Relaxed crystal structures

KPt2S3 (R-3m), relaxed in r2SCAN:
{"group": "R-3m", "cell": {"a": 7.087, "c": 19.205}, "sites": [["K", "6c", 0, 0, 0.194], ["Pt", "3a", 0, 0, 0], ["Pt", "9e", 0.5, 0, 0], ["S", "18h", 0.1704, 0.3408, 0.0613]]}

KAg3S2 (P-3m1), relaxed in r2SCAN:
{"group": "P-3m1", "cell": {"a": 5.782, "c": 5.684}, "sites": [["K", "1a", 0, 0, 0], ["Ag", "3f", 0.5, 0, 0.5], ["S", "2d", "1/3", "2/3", 0.1986]]}

KAu3S2 (P-3m1), relaxed in r2SCAN:
{"group": "P-3m1", "cell": {"a": 6.065, "c": 5.097}, "sites": [["K", "1a", 0, 0, 0], ["Au", "3f", 0.5, 0, 0.5], ["S", "2d", "1/3", "2/3", 0.1954]]}

KCuAu2S2 (C2/m), relaxed in r2SCAN:
{"group": "C2/m", "cell": {"a": 9.185, "b": 6.169, "c": 5.411, "beta": 90.38}, "sites": [["K", "2a", 0, 0, 0], ["Cu", "2d", 0, 0.5, 0.5], ["Au", "4f", 0.25, 0.25, 0.5], ["S", "4i", 0.3362, 0, 0.2092]]}

KCuAu2S2 (C2/m), relaxed in r2SCAN:
{"group": "C2/m", "cell": {"a": 10.156, "b": 5.686, "c": 10.645, "beta": 88.93}, "sites": [["K", "4i", 0.9927, 0, 0.2514], ["Au", "2b", 0, 0.5, 0], ["Au", "4e", 0.25, 0.25, 0], ["Au", "2d", 0, 0.5, 0.5], ["Cu", "4f", 0.25, 0.25, 0.5], ["S", "4i", 0.3219, 0, 0.3627], ["S", "4i", 0.6605, 0, 0.1568]]}

KCuAu2S2 (P2/c), relaxed in r2SCAN:
{"group": "P2/c", "cell": {"a": 5.466, "b": 5.494, "c": 10.16, "beta": 89.08}, "sites": [["K", "2e", 0, 0.7178, 0.25], ["Cu", "2d", 0.5, 0, 0], ["Au", "2b", 0.5, 0.5, 0], ["Au", "2f", 0.5, 0.2019, 0.25], ["S", "4g", 0.2086, 0.2231, 0.083]]}

KGaSn2S6 (P1), relaxed in r2SCAN:
{"group": "P1", "cell": {"a": 6.611, "b": 6.64, "c": 6.514, "alpha": 102.2, "beta": 98.01, "gamma": 100.33}, "sites": [["K", "1a", 0, 0, 0], ["Ga", "1a", 0.8314, 0.5417, 0.3809], ["Sn", "1a", 0.4056, 0.8029, 0.5147], ["Sn", "1a", 0.5596, 0.3959, 0.8097], ["S", "1a", 0.6024, 0.2751, 0.1312], ["S", "1a", 0.1333, 0.5681, 0.2448], ["S", "1a", 0.7448, 0.8632, 0.4221], ["S", "1a", 0.2751, 0.126, 0.5763], ["S", "1a", 0.889, 0.4489, 0.6967], ["S", "1a", 0.4446, 0.7265, 0.8645]]}

KAuMoS4 (I-4), relaxed in r2SCAN:
{"group": "I-4", "cell": {"a": 8.024, "c": 5.679}, "sites": [["K", "2b", 0, 0, 0.5], ["Mo", "2c", 0, 0.5, 0.25], ["Au", "2d", 0, 0.5, 0.75], ["S", "8g", 0.1248, 0.3035, 0.0377]]}

KCuAu2S2 (C2/c), relaxed in r2SCAN:
{"group": "C2/c", "cell": {"a": 10.32, "b": 5.473, "c": 10.833, "beta": 90.74}, "sites": [["K", "4e", 0, 0.0238, 0.25], ["Au", "4b", 0, 0.5, 0], ["Cu", "4c", 0.25, 0.25, 0], ["Au", "4d", 0.25, 0.25, 0.5], ["S", "8f", 0.3344, 0.0293, 0.146]]}
